Relaxed point defects in Ca2GeO4 (I4/mmm)

Each is one defect in a periodic cell, named by the atoms that it adds and removes. Nearby atoms may have rearranged, and its site needn't be the most stable one. Unless it was free, the lattice is the bulk crystal's, which may come from another functional.

O in place of one Ca atom (Ca17Ge9O37, charge -4), loosely relaxed in r2SCAN:
63
Lattice="-5.5954 -5.5954 -5.8535 -5.5954 5.5954 -5.8535 5.5954 -5.5954 -5.8535" pbc="T T T"
O -5.593 -5.402 -15.807
O -3.559 -3.616 -13.583
Ca -1.77 -5.481 -13.374
Ca -1.86 -1.972 -13.321
O -5.592 -5.034 -12.097
Ge -7.054 -3.935 -11.857
Ge -4.127 -3.939 -11.861
O -5.591 -2.776 -11.853
O -3.325 -5.701 -11.785
O -1.843 -7.703 -11.699
Ge -7.483 -0.038 -11.667
Ge -3.706 -0.03 -11.666
O -1.793 -3.74 -11.599
Ge -0.005 -3.736 -11.575
O -7.757 -1.814 -11.58
O -3.43 -1.804 -11.588
O -0.007 -1.831 -11.601
O -5.595 -0.052 -11.608
O -0.003 -5.675 -11.461
Ca -1.942 -5.535 -10.041
Ca -5.584 -1.77 -9.956
Ca -1.775 -1.796 -9.981
O 0 -7.77 -9.863
O -7.206 -3.926 -9.934
O -3.978 -3.924 -9.934
O -3.717 -7.448 -9.809
O -0.011 -3.671 -9.678
O -7.535 0.046 -9.746
O -3.659 0.041 -9.743
O -1.793 -5.579 -7.768
O 1.796 -5.569 -7.77
O -1.958 -2.119 -7.779
O 1.958 -2.128 -7.78
O -5.596 -1.564 -7.752
Ca 0.008 -7.168 -7.735
O -5.595 1.816 -7.724
O -2.039 1.975 -7.723
Ca -3.628 -3.768 -7.628
Ca 3.64 -3.768 -7.632
Ca 0 -3.688 -7.492
Ca -3.824 0.117 -7.516
Ca -3.735 3.622 -7.464
O -5.588 -3.739 -6.372
Ge -5.597 -5.552 -5.95
O -3.739 -5.444 -5.952
O 3.738 -5.426 -5.941
Ge -5.596 -1.935 -5.893
Ge -1.876 -1.879 -5.915
Ge 1.876 -1.883 -5.916
O -2.266 -0.1 -5.928
O -1.779 -3.777 -5.788
O 1.769 -3.775 -5.778
O -3.752 -2.097 -5.843
O -0.001 -1.988 -5.79
O -3.813 1.859 -5.735
Ca -0.005 -3.726 -4.156
Ca -3.653 0.063 -4.189
Ca -3.764 -3.793 -4.1
Ca 3.764 -3.79 -4.094
Ca 0.001 -0.241 -4.125
Ca -3.825 3.802 -4.129
O -1.876 -1.857 -3.958
O -0.008 -0.301 -1.932

O in place of one Ca atom (Ca17Ge9O37, charge -1, atomic moments summing to 0.9 μB), loosely relaxed in r2SCAN:
63
Lattice="-5.5954 -5.5954 -5.8535 -5.5954 5.5954 -5.8535 5.5954 -5.5954 -5.8535" pbc="T T T"
O -5.591 -4.896 -14.603
O -3.505 -3.574 -13.609
Ca -1.931 -5.596 -13.406
Ca -5.597 -1.915 -13.411
Ca -1.844 -1.855 -13.402
O -3.668 -5.6 -11.758
Ge -3.752 -3.759 -11.766
O -5.596 -3.641 -11.79
Ge -0.001 -7.467 -11.683
Ge -0.001 -3.751 -11.691
O -7.495 -1.864 -11.659
O -3.701 -1.863 -11.66
Ge -7.46 -0.008 -11.68
Ge -3.732 -0.008 -11.68
O -1.856 -7.481 -11.64
O -1.852 -3.737 -11.622
O 0.004 -1.846 -11.559
O -9.359 0.006 -11.489
O -1.833 0 -11.482
O -0.002 -9.377 -11.443
Ca -5.597 -5.591 -10.113
Ca -1.933 -9.233 -9.962
Ca -1.9 -5.6 -9.988
Ca -1.932 -1.964 -9.967
Ca -5.596 -1.904 -9.987
O -3.775 -7.403 -9.832
O 0.002 -7.294 -9.789
O 0 -3.873 -9.792
O -7.399 -3.78 -9.841
O -3.796 -3.778 -9.84
O -7.316 -0.03 -9.787
O -3.879 -0.032 -9.786
O 0.003 -0.338 -9.621
O -2.027 -2.052 -7.756
O 2.031 -2.049 -7.755
O -2.09 2.022 -7.755
O -5.596 -5.577 -7.722
O -2.057 -5.588 -7.71
O 2.057 -5.587 -7.708
O -5.6 -2.098 -7.702
O -5.595 2.03 -7.72
Ca -3.742 -3.745 -7.55
Ca -0.003 -3.674 -7.552
Ca -3.671 0 -7.552
Ca 3.742 -3.749 -7.55
Ca -3.752 3.738 -7.548
O -0.001 -5.616 -6.051
O -5.6 -0.016 -6.067
O 0 -1.945 -5.888
Ge -1.839 -1.847 -5.911
Ge 1.839 -1.847 -5.908
O -1.926 -0.006 -5.909
Ge -1.844 1.835 -5.912
O -1.87 -3.748 -5.764
O 1.87 -3.748 -5.765
O -3.741 -1.883 -5.795
O -3.745 1.849 -5.767
Ca 0.001 -3.717 -4.137
Ca -3.664 -3.632 -4.109
Ca -3.694 -0.01 -4.133
Ca -3.663 3.633 -4.115
O -1.824 -1.808 -3.981
Ge -0.001 -0.005 -0.026

O in place of one Ca atom (Ca17Ge9O37, charge -3, atomic moments summing to 0.9 μB), loosely relaxed in r2SCAN:
63
Lattice="-5.5954 -5.5954 -5.8535 -5.5954 5.5954 -5.8535 5.5954 -5.5954 -5.8535" pbc="T T T"
O -5.595 -5.43 -15.808
O -3.532 -3.582 -13.591
Ca -1.781 -5.515 -13.388
Ca -1.849 -1.933 -13.351
O -5.59 -4.888 -12.183
O -3.349 -5.68 -11.768
Ge -7.276 -3.841 -11.803
Ge -3.914 -3.845 -11.808
O -5.597 -2.929 -11.821
O -1.85 -7.691 -11.678
Ge -7.466 -0.044 -11.668
Ge -3.724 -0.042 -11.668
O -1.828 -3.744 -11.587
Ge -0.001 -3.742 -11.596
O -7.729 -1.85 -11.562
O -3.464 -1.848 -11.566
O -0.002 -1.849 -11.623
O -5.596 -0.146 -11.607
O -0.002 -5.662 -11.491
Ca -1.912 -5.596 -10.027
Ca -1.76 -1.769 -9.971
O 0 -7.733 -9.861
O -7.231 -3.915 -9.898
O -3.955 -3.914 -9.9
Ca -5.588 -1.825 -9.938
O -7.537 0.046 -9.762
O -3.656 0.043 -9.76
O -0.01 -3.676 -9.708
O -1.793 -5.629 -7.757
O 1.794 -5.623 -7.758
O -1.979 -2.094 -7.782
O 1.978 -2.1 -7.782
Ca 0.004 -7.261 -7.707
O -5.596 -1.588 -7.748
O -5.592 1.809 -7.699
O -2.067 2.01 -7.733
Ca -3.621 -3.773 -7.613
Ca 3.626 -3.773 -7.615
Ca 0.001 -3.678 -7.517
Ca -3.811 0.08 -7.532
Ca -3.747 3.662 -7.497
O -5.592 -3.745 -6.334
Ge -5.596 -5.558 -5.952
O -3.724 -5.467 -5.944
O 3.724 -5.463 -5.942
Ge -5.596 -1.938 -5.891
Ge -1.871 -1.871 -5.92
O 0 -1.863 -5.86
Ge 1.873 -1.873 -5.919
O -2.24 -0.081 -5.911
O -1.722 -3.778 -5.819
O 1.719 -3.778 -5.814
O -3.745 -2.089 -5.826
O -3.771 1.852 -5.721
Ca 0 -0.16 -4.159
Ca -3.683 -0.003 -4.174
Ca -3.762 -3.799 -4.095
Ca 3.762 -3.8 -4.092
Ca -0.001 -3.686 -4.149
Ca -3.838 3.83 -4.116
O -1.842 -1.867 -3.973
O 1.842 -1.865 -3.972
O -0.002 -0.278 -1.942

O in place of one Ca atom (Ca17Ge9O37, charge +1, atomic moments summing to 0.9 μB), loosely relaxed in r2SCAN:
63
Lattice="-5.5954 -5.5954 -5.8535 -5.5954 5.5954 -5.8535 5.5954 -5.5954 -5.8535" pbc="T T T"
O -5.984 -4.777 -13.942
O -3.598 -7.543 -13.63
O -3.536 -3.628 -13.581
Ca -9.4 -1.773 -13.452
Ca -1.925 -5.598 -13.422
Ca -5.454 -1.89 -13.403
Ca -1.882 -1.885 -13.412
O -7.468 -1.925 -11.991
Ge -3.757 -7.432 -11.789
O -1.845 -7.506 -11.705
Ge 0.008 -7.48 -11.681
O -3.625 -5.602 -11.669
Ge -3.718 -3.76 -11.719
O -5.599 -3.661 -11.691
O -3.704 -1.86 -11.665
O -1.814 0.02 -11.566
O -1.82 -3.721 -11.543
O 0.001 -1.773 -11.454
O -9.38 -0.016 -11.472
O 0.015 -9.415 -11.378
Ca -5.551 -5.62 -10.13
Ca -1.849 -5.62 -9.998
Ca -5.57 -1.891 -9.973
Ca -1.982 -1.911 -9.983
O 0.235 -3.835 -9.864
O -7.345 -0.168 -9.855
O -0.027 -7.33 -9.79
O -3.785 -3.728 -9.823
O -7.523 -3.624 -9.814
O -3.826 0.025 -9.817
O -0.449 -0.032 -9.065
O -1.672 1.527 -7.891
O -5.552 -5.578 -7.816
O 2.035 -5.643 -7.741
O -2.085 -5.509 -7.745
O -5.556 -2.105 -7.696
O -2 -1.995 -7.73
O -5.693 2.09 -7.726
Ca -3.696 -3.713 -7.57
Ca -0.003 -3.657 -7.577
Ca 3.682 -3.701 -7.586
Ca -3.692 -0.15 -7.548
O -3.664 1.88 -6.159
O -0.003 -5.629 -6.057
O -5.578 -0.011 -6.051
Ge -5.594 -5.58 -6.023
Ge -1.855 -5.627 -5.885
Ge 1.851 -5.602 -5.869
O 1.84 -3.748 -5.891
Ge -1.831 -1.86 -5.863
O 0.007 -1.911 -5.867
Ge -5.569 1.858 -5.877
O -1.84 -3.765 -5.765
O -3.734 -1.91 -5.783
O -1.946 0.003 -5.762
Ge -1.836 1.835 -5.78
Ca 3.565 -3.659 -4.285
Ca -3.591 -3.653 -4.124
Ca 0.01 -3.717 -4.143
Ca -3.736 -0.05 -4.129
Ca -3.658 3.654 -4.128
O -1.822 -1.876 -3.963
O 1.879 -1.912 -3.989

O in place of one Ge atom (Ca18Ge8O37, charge -2), loosely relaxed in r2SCAN:
63
Lattice="-5.5954 -5.5954 -5.8535 -5.5954 5.5954 -5.8535 5.5954 -5.5954 -5.8535" pbc="T T T"
O -5.605 -5.548 -15.398
O -3.631 -7.424 -13.63
O -7.39 -3.622 -13.573
O -3.743 -3.657 -13.534
Ca -1.857 -5.6 -13.396
Ca -2.119 -1.955 -13.428
Ca -9.1 -1.928 -13.415
Ca -5.602 -1.873 -13.402
Ca -5.562 -5.467 -13.298
O -1.896 -7.51 -11.667
Ge -0.01 -7.478 -11.709
O -3.67 -5.579 -11.726
O -5.621 -0.16 -11.67
Ge -3.795 0.02 -11.664
O -5.603 -3.697 -11.644
Ge -3.729 -3.711 -11.591
O -1.863 -3.623 -11.584
Ge -7.445 0.021 -11.649
O -0.081 -5.583 -11.462
O -7.539 -1.9 -11.517
O -3.724 -1.873 -11.502
Ca -1.638 -9.482 -10.055
Ca -1.642 -1.579 -10.058
Ca -1.979 -5.683 -9.988
Ca -9.486 -1.541 -10.023
O 0.099 -3.384 -9.891
Ca -5.623 -1.843 -9.945
O -0.002 -7.593 -9.797
O -3.841 0.16 -9.756
O -3.823 -3.911 -9.73
O -7.396 0.076 -9.745
O -5.017 -5.881 -8.008
O -1.754 -5.67 -7.759
O 1.755 -5.736 -7.772
O -1.962 -1.908 -7.786
O -5.605 -1.598 -7.733
O -5.726 1.786 -7.715
Ca -0.064 -3.668 -7.644
Ca -3.737 -0.058 -7.565
Ca -3.736 -3.846 -7.467
Ca 3.675 -3.767 -7.461
O -5.605 -3.664 -6.063
O 1.622 -3.721 -6.013
O -0.002 -1.727 -5.969
O -3.745 1.773 -5.951
O -5.409 3.851 -6.02
O -1.685 -3.701 -5.875
Ge -1.863 -1.867 -5.882
Ge 1.853 -1.888 -5.893
O -1.877 0.008 -5.943
Ge -5.605 1.851 -5.871
O -3.612 -5.5 -5.829
O 3.566 -5.491 -5.818
O -3.712 -1.846 -5.796
Ge -1.881 1.865 -5.797
Ca -0.017 -0.041 -4.266
Ca -3.996 -3.898 -4.221
Ca 0.005 -3.711 -4.103
Ca -3.684 -0.027 -4.149
O 1.832 -1.923 -4.01
O -1.782 -1.78 -3.967
O -1.848 1.661 -3.898
O -0.289 -0.642 -1.11

O in place of one Ge atom (Ca18Ge8O37, charge -4), loosely relaxed in r2SCAN:
63
Lattice="-5.5954 -5.5954 -5.8535 -5.5954 5.5954 -5.8535 5.5954 -5.5954 -5.8535" pbc="T T T"
O -3.562 -3.852 -13.691
Ca -1.857 -5.636 -13.467
Ca -5.726 -1.839 -13.476
Ca -1.604 -9.566 -13.378
Ca -9.483 -1.665 -13.409
Ca -1.603 -1.676 -13.381
Ca -5.382 -5.806 -13.263
O -5.588 -3.803 -11.996
O -3.922 -1.859 -11.931
O -1.856 -7.558 -11.831
O -3.609 -5.614 -11.759
O -0.198 -5.584 -11.798
Ge -3.709 -3.687 -11.819
O -7.349 -1.895 -11.672
O -9.234 -0.084 -11.708
Ge -7.467 -0.003 -11.708
O -1.932 -0.028 -11.706
O -1.887 -3.557 -11.632
Ca -5.595 -5.557 -10.167
Ca -1.923 -9.187 -10.1
Ca -1.586 -1.625 -10.068
Ca -9.587 1.539 -10.073
Ca -1.873 -5.524 -10.033
Ca -5.548 -1.901 -10.037
O -3.881 -3.723 -9.925
O -3.639 -7.364 -9.844
O -0.046 -7.325 -9.834
O 0.021 -3.846 -9.81
O -7.325 -0.072 -9.803
O -3.864 -0.147 -9.845
O 0.373 -0.424 -9.584
O -0.616 0.566 -9.197
O -5.56 -5.592 -8.061
O -1.859 -5.541 -7.791
O 1.87 -5.438 -7.788
O -1.821 -2.065 -7.773
O 1.848 -1.983 -7.753
O -5.555 -1.847 -7.813
O -5.604 1.821 -7.813
O -2.156 2.14 -7.813
Ca 0.021 -3.732 -7.596
Ca -3.739 0.038 -7.638
Ca -3.883 -3.943 -7.546
O -1.76 -0.006 -6.155
O -0.029 -5.492 -5.964
Ge -1.867 1.846 -5.986
Ge 1.871 -5.607 -5.89
O -5.509 -3.651 -5.855
Ge -5.573 -1.862 -5.899
Ge -1.904 -1.868 -5.888
Ge 1.911 -1.917 -5.863
O -3.732 -1.617 -5.9
Ge -5.595 1.856 -5.878
O -5.48 3.627 -5.882
O 0.015 -1.929 -5.82
O -3.718 1.668 -5.798
O -1.999 -3.697 -5.685
O 1.804 -3.742 -5.699
Ca -3.687 3.647 -4.259
Ca -0.075 -3.777 -4.178
Ca -3.713 -0.017 -4.131
O -1.775 1.774 -4.064
O -1.852 -1.65 -4.005

O in place of one Ge atom (Ca18Ge8O37, charge -1, atomic moments summing to 0.9 μB), loosely relaxed in r2SCAN:
63
Lattice="-5.5954 -5.5954 -5.8535 -5.5954 5.5954 -5.8535 5.5954 -5.5954 -5.8535" pbc="T T T"
O -3.671 -7.436 -13.615
O -7.426 -3.681 -13.553
O -3.765 -3.705 -13.554
Ca -1.882 -5.62 -13.401
Ca -9.04 -1.965 -13.422
Ca -2.205 -1.983 -13.434
Ca -5.62 -1.88 -13.388
Ca -5.602 -5.522 -13.314
O -1.893 -7.476 -11.673
Ge -0.009 -7.493 -11.694
O -3.686 -5.587 -11.707
Ge -0.015 -3.801 -11.694
O -1.863 -3.641 -11.671
Ge -7.438 0.021 -11.659
Ge -3.782 0.013 -11.68
O -5.607 -3.746 -11.644
Ge -3.743 -3.728 -11.615
O -3.774 -1.887 -11.583
O -5.611 -0.102 -11.607
O -7.473 -1.889 -11.543
O -0.036 -5.596 -11.377
Ca -1.64 -9.525 -10.082
Ca -1.987 -5.69 -9.978
Ca -9.475 -1.583 -10.03
Ca -1.718 -1.601 -10.041
O 0.008 -3.281 -9.922
Ca -5.599 -1.838 -9.939
O -0.024 -7.645 -9.791
O -3.766 0.096 -9.766
O -3.783 -3.86 -9.743
O -7.446 0.078 -9.749
O -0.02 -0.007 -9.582
O -4.914 -5.811 -7.98
O -1.737 -5.678 -7.753
O 1.708 -5.693 -7.777
O -1.942 -1.863 -7.751
O -5.592 -1.568 -7.713
O -5.627 1.779 -7.68
Ca -0.025 -3.665 -7.626
Ca -3.69 -3.758 -7.458
Ca 3.658 -3.731 -7.455
Ca -3.719 -0.023 -7.55
O -5.474 4.03 -6.198
O -5.615 -3.683 -6.088
O 1.675 -3.718 -5.957
O 3.586 -5.552 -5.877
O -1.7 -3.703 -5.885
Ge 1.851 -1.88 -5.868
O -0.007 -1.738 -5.923
O -1.916 0.01 -5.883
O -3.752 1.885 -5.856
O -3.619 -5.518 -5.836
O -3.717 -1.868 -5.775
Ge -1.867 -1.868 -5.849
Ge -1.872 1.865 -5.767
Ca -0.014 -0.019 -4.27
Ca -4.015 -3.926 -4.22
Ca 0.007 -3.724 -4.102
Ca -3.644 -0.059 -4.136
O 1.819 -1.894 -3.981
O -1.774 -1.784 -3.938
O -1.819 1.691 -3.873
O -0.296 -0.664 -1.323

O in place of one Ge atom (Ca18Ge8O37, charge -3, atomic moments summing to 0.9 μB), loosely relaxed in r2SCAN:
63
Lattice="-5.5954 -5.5954 -5.8535 -5.5954 5.5954 -5.8535 5.5954 -5.5954 -5.8535" pbc="T T T"
O -5.604 -5.578 -15.392
O -3.64 -7.4 -13.592
O -7.459 -3.65 -13.563
O -3.717 -3.726 -13.549
Ca -1.867 -5.599 -13.392
Ca -5.598 -1.864 -13.391
Ca -1.877 -9.292 -13.314
Ca -5.554 -5.537 -13.295
Ca -1.887 -1.912 -13.323
Ge -0.004 -7.466 -11.665
O -5.598 -3.682 -11.683
Ge -0.002 -3.74 -11.668
Ge -7.467 -0.005 -11.667
Ge -3.739 0.002 -11.689
O -1.9 -7.464 -11.598
O -3.751 -5.593 -11.632
O -1.88 -3.801 -11.631
Ge -3.718 -3.715 -11.635
O -7.522 -1.891 -11.55
O -3.694 -1.88 -11.626
O -5.606 -0.107 -11.603
O -0.034 -5.614 -11.449
Ca -1.632 -9.518 -10.051
Ca -1.636 -1.633 -10.074
Ca -1.932 -5.616 -9.957
Ca -5.583 -1.87 -9.954
O 0.021 -7.607 -9.754
O -3.8 -3.748 -9.754
O 0.021 -3.606 -9.761
O -7.466 0.087 -9.76
O -3.743 0.07 -9.775
O -4.889 -5.618 -7.961
O 1.717 -5.666 -7.755
O -1.947 -1.88 -7.762
O -1.736 -5.674 -7.741
O -5.618 -1.641 -7.728
O -5.617 1.639 -7.724
Ca -0.022 -3.755 -7.566
Ca -3.741 -0.013 -7.552
Ca -3.712 -3.69 -7.458
Ca -3.699 3.661 -7.469
O -5.585 -3.645 -5.999
O -5.589 3.64 -5.987
O -3.651 -5.551 -5.864
O 3.638 -5.543 -5.874
O -1.759 -3.718 -5.893
O 1.727 -3.723 -5.935
Ge -1.861 -1.876 -5.858
O -0.002 -1.818 -5.95
O -1.823 0.001 -5.891
Ge 1.854 -1.885 -5.834
O -3.705 -1.812 -5.796
O -3.723 1.743 -5.832
Ge -1.883 1.872 -5.801
Ca -0.031 -0.025 -4.292
Ca -3.955 -3.921 -4.2
Ca -3.976 3.97 -4.211
Ca -0.007 -3.758 -4.107
Ca -3.679 -0.015 -4.114
O -1.781 -1.849 -3.96
O 1.749 -1.917 -3.944
O -1.821 1.749 -3.916
O -0.634 -0.014 -2.079

O in place of one Ge atom (Ca18Ge8O37, charge +1, atomic moments summing to 0.8 μB), loosely relaxed in r2SCAN:
63
Lattice="-5.5954 -5.5954 -5.8535 -5.5954 5.5954 -5.8535 5.5954 -5.5954 -5.8535" pbc="T T T"
O -5.385 -5.387 -15.463
O -3.745 -3.745 -13.648
Ca -1.925 -5.612 -13.465
Ca -2.085 -2.06 -13.476
Ca -5.627 -1.954 -13.466
Ca -1.96 -9.21 -13.402
Ca -9.23 -1.938 -13.402
O -3.774 -5.596 -11.754
O -5.612 -3.84 -11.751
O -1.88 -3.755 -11.753
O -3.818 -1.895 -11.76
Ge -3.72 -7.452 -11.67
O -1.874 -7.317 -11.685
Ge -3.772 -3.766 -11.725
Ge -7.469 -3.717 -11.672
O -7.296 -1.875 -11.682
O -0.089 -1.674 -11.581
O 0.122 -5.578 -11.546
O -5.547 0.108 -11.53
O -1.884 -0.101 -11.322
Ca -1.657 -9.331 -10.047
Ca -1.875 -5.614 -10.005
Ca -1.958 -2.006 -9.961
Ca -5.612 -1.892 -10.01
Ca -9.359 -1.644 -10.05
O 0.068 -7.556 -9.856
O -0.077 -3.513 -9.873
O -7.542 0.058 -9.851
O -3.764 -7.334 -9.776
O -7.351 -3.774 -9.778
O -3.768 -3.767 -9.793
O -3.511 -0.093 -9.848
O -1.541 -5.634 -7.804
O -1.775 -1.793 -7.758
O -5.636 -1.56 -7.813
O 1.993 -5.547 -7.707
O 1.852 -1.925 -7.733
O -5.544 1.914 -7.703
O -1.937 1.875 -7.732
Ca 0.007 -3.686 -7.595
Ca -3.693 0.001 -7.572
Ca -3.761 -3.777 -7.481
Ca -0.064 -0.069 -7.456
O -3.61 -5.658 -6.113
O -5.688 -3.642 -6.129
O -1.839 -3.717 -5.952
O -3.722 -1.905 -5.973
Ge -1.82 -5.596 -5.916
Ge 1.842 -5.59 -5.865
Ge -5.598 -1.854 -5.926
Ge -1.885 -1.88 -5.88
Ge -5.591 1.805 -5.853
O -0.004 -1.857 -5.797
O -1.951 0.005 -5.82
O 1.97 -3.714 -5.736
O -3.74 2.049 -5.743
Ca -3.789 -3.797 -4.305
Ca -0.018 -0.004 -4.195
Ca -0.066 -3.657 -4.14
Ca -3.682 -0.067 -4.13
O -1.93 -1.909 -3.984
O -0.322 -0.478 -1.879
O -0.305 -0.383 -0.507

Ca in place of one O atom (Ca19Ge9O35, charge +2), relaxed in r2SCAN:
63
Lattice="-5.5954 -5.5954 -5.8535 -5.5954 5.5954 -5.8535 5.5954 -5.5954 -5.8535" pbc="T T T"
O -5.598 -5.435 -15.645
O -3.703 -7.426 -13.599
O -7.299 -3.724 -13.462
O -3.91 -3.725 -13.466
Ca -5.599 -5.527 -13.387
Ca -5.598 -1.919 -13.388
Ca -1.845 -5.613 -13.344
Ca -9.352 -1.836 -13.348
Ca -1.838 -1.826 -13.348
O -1.86 -3.707 -11.768
Ge 0 -10.945 -11.701
Ge 0.001 -7.665 -11.705
O -1.875 -7.626 -11.68
O 0 -5.688 -11.675
Ge -0.001 -3.714 -11.702
O -0.001 -1.761 -11.668
Ge -7.45 0.001 -11.693
Ge -3.741 0.001 -11.694
O -3.652 -5.613 -11.608
Ge -3.718 -3.734 -11.6
O -7.468 -1.858 -11.565
O -3.722 -1.859 -11.569
O -5.595 -3.788 -11.246
Ca -1.8 -5.634 -10.005
Ca -1.802 -1.822 -10.01
Ca -5.595 -1.388 -10.041
O -0.002 -7.622 -9.802
O -0.015 -3.737 -9.821
O -7.391 0.107 -9.782
O -3.798 0.105 -9.784
O -3.509 -3.75 -9.709
Ca -5.59 -3.737 -8.906
O -5.594 -1.85 -7.793
O -1.888 -5.66 -7.737
O 1.886 -5.656 -7.738
O -1.894 -1.827 -7.744
O -5.579 1.865 -7.718
Ca 0.001 -3.722 -7.575
Ca -3.289 -3.743 -7.484
Ca 3.295 -3.742 -7.482
Ca -3.75 -0.006 -7.49
O 0 -5.639 -5.955
O 0.001 -1.798 -5.967
O -1.686 -3.73 -5.894
O 1.689 -3.73 -5.891
O -3.737 1.888 -5.879
O -3.703 -5.465 -5.816
O 3.703 -5.467 -5.821
O -3.719 -2.032 -5.82
Ge -1.864 -1.869 -5.849
Ge 1.865 -1.869 -5.85
O -1.942 -0.018 -5.75
Ge -1.878 1.861 -5.739
Ca 0 -0.465 -4.206
Ca -3.796 -0.039 -4.153
Ca -3.795 3.776 -4.156
Ca 0 -3.725 -4.105
Ca -3.684 -3.731 -4.025
Ca 3.682 -3.731 -4.027
O -1.799 -1.961 -3.941
O 1.803 -1.959 -3.943
O -2.074 1.845 -3.848
O 0.003 -0.036 -1.957

Ca in place of one O atom (Ca19Ge9O35, charge +4), loosely relaxed in r2SCAN:
63
Lattice="-5.5954 -5.5954 -5.8535 -5.5954 5.5954 -5.8535 5.5954 -5.5954 -5.8535" pbc="T T T"
O -5.594 -5.415 -15.705
O -3.669 -7.381 -13.58
O -7.327 -3.73 -13.468
O -3.884 -3.732 -13.474
Ca -5.597 -5.551 -13.395
Ca -1.943 -5.557 -13.375
Ca -5.596 -1.928 -13.402
Ca -1.931 -1.909 -13.378
O -1.853 -3.748 -11.775
O -1.831 -7.668 -11.659
Ge 0.001 -7.397 -11.659
Ge 0.001 -0.079 -11.68
O -3.69 -5.608 -11.575
O -0.004 -5.628 -11.635
Ge -7.47 -3.719 -11.604
Ge -3.719 -3.719 -11.613
O -7.582 -1.835 -11.59
O -3.614 -1.837 -11.595
O -5.595 -3.657 -11.295
Ca -1.878 -5.56 -9.974
Ca -1.841 -1.886 -9.969
Ca -5.604 -1.357 -10.021
O 0.001 -7.77 -9.863
O -0.019 -3.704 -9.82
O -7.419 0.096 -9.801
O -3.781 0.09 -9.8
O -3.492 -3.717 -9.729
Ca -5.585 -3.737 -9.004
O -1.929 -5.667 -7.734
O 1.925 -5.661 -7.734
O -5.605 -5.456 -7.693
O -5.595 -2.044 -7.66
O -1.924 -1.775 -7.726
O -5.569 1.817 -7.724
Ca 0.002 -3.741 -7.558
Ca -3.318 -3.709 -7.495
Ca 3.332 -3.718 -7.489
Ca -3.655 0.052 -7.521
Ca -3.666 3.663 -7.526
O -0.002 -5.686 -5.968
O 0.002 -1.808 -5.964
Ge -1.88 -5.583 -5.851
O -1.69 -3.73 -5.908
O 1.694 -3.733 -5.902
O -3.741 1.84 -5.874
Ge -5.596 1.853 -5.856
O -5.59 3.743 -5.867
Ge 1.873 -5.587 -5.848
O -3.787 -5.326 -5.826
O 3.783 -5.342 -5.815
O -3.762 -2.067 -5.807
Ge -1.865 -1.871 -5.843
Ge 1.868 -1.873 -5.843
O -1.898 -0.012 -5.715
Ca 0 -0.519 -4.164
Ca 0 -3.738 -4.123
Ca -3.714 0.035 -4.122
Ca -3.758 3.703 -4.114
Ca -3.667 -3.733 -4.026
Ca 3.665 -3.734 -4.027
O -1.813 -1.966 -3.941
O 1.813 -1.964 -3.943
O -2.085 1.882 -3.866

Ca in place of one O atom (Ca19Ge9O35, charge +3, atomic moments summing to 0.6 μB), loosely relaxed in r2SCAN:
63
Lattice="-5.5954 -5.5954 -5.8535 -5.5954 5.5954 -5.8535 5.5954 -5.5954 -5.8535" pbc="T T T"
O -5.595 -5.444 -15.672
O -3.679 -7.39 -13.587
O -7.312 -3.733 -13.465
O -3.897 -3.734 -13.469
Ca -1.893 -5.59 -13.363
Ca -5.597 -5.548 -13.39
Ca -5.597 -1.932 -13.39
Ca -1.891 -1.885 -13.365
O -1.854 -3.75 -11.772
Ge 0.001 -11.157 -11.69
O -1.867 -7.632 -11.66
Ge 0 -7.516 -11.679
O -0.003 -5.672 -11.653
Ge -0.001 -3.744 -11.707
O -3.699 -5.607 -11.572
Ge -3.718 -3.724 -11.606
O -7.566 -1.843 -11.591
O -3.63 -1.845 -11.594
O -5.595 -3.667 -11.271
Ca -1.84 -5.598 -9.987
Ca -1.818 -1.859 -9.984
Ca -5.601 -1.372 -10.034
O 0 -7.666 -9.81
O -0.015 -3.714 -9.825
O -7.4 0.103 -9.797
O -3.796 0.098 -9.797
O -3.493 -3.721 -9.719
Ca -5.589 -3.727 -8.964
O -1.919 -5.658 -7.74
O 1.918 -5.656 -7.739
O -5.602 -5.537 -7.748
O -5.594 -1.914 -7.745
O -1.915 -1.786 -7.733
O -5.576 1.836 -7.719
Ca 0.002 -3.743 -7.568
Ca -3.319 -3.717 -7.482
Ca 3.329 -3.725 -7.478
Ca -3.704 0.015 -7.509
Ca -3.702 3.695 -7.511
O -0.002 -5.684 -5.977
O 0.001 -1.808 -5.97
O -1.683 -3.732 -5.911
O 1.686 -3.734 -5.907
O -3.742 1.839 -5.883
Ge -1.87 -5.588 -5.85
Ge 1.867 -5.59 -5.848
O -3.745 -5.383 -5.816
O 3.743 -5.395 -5.811
O -3.727 -2.031 -5.804
Ge -1.858 -1.871 -5.844
Ge 1.86 -1.872 -5.844
O -5.59 3.787 -5.849
O -1.89 -0.011 -5.713
Ge -1.877 1.871 -5.746
Ca 0.001 -0.5 -4.174
Ca 0.001 -3.736 -4.115
Ca -3.754 -0.004 -4.135
Ca -3.778 3.733 -4.13
Ca -3.693 -3.727 -4.03
Ca 3.69 -3.729 -4.032
O -1.797 -1.975 -3.937
O 1.8 -1.972 -3.938
O -2.09 1.878 -3.858
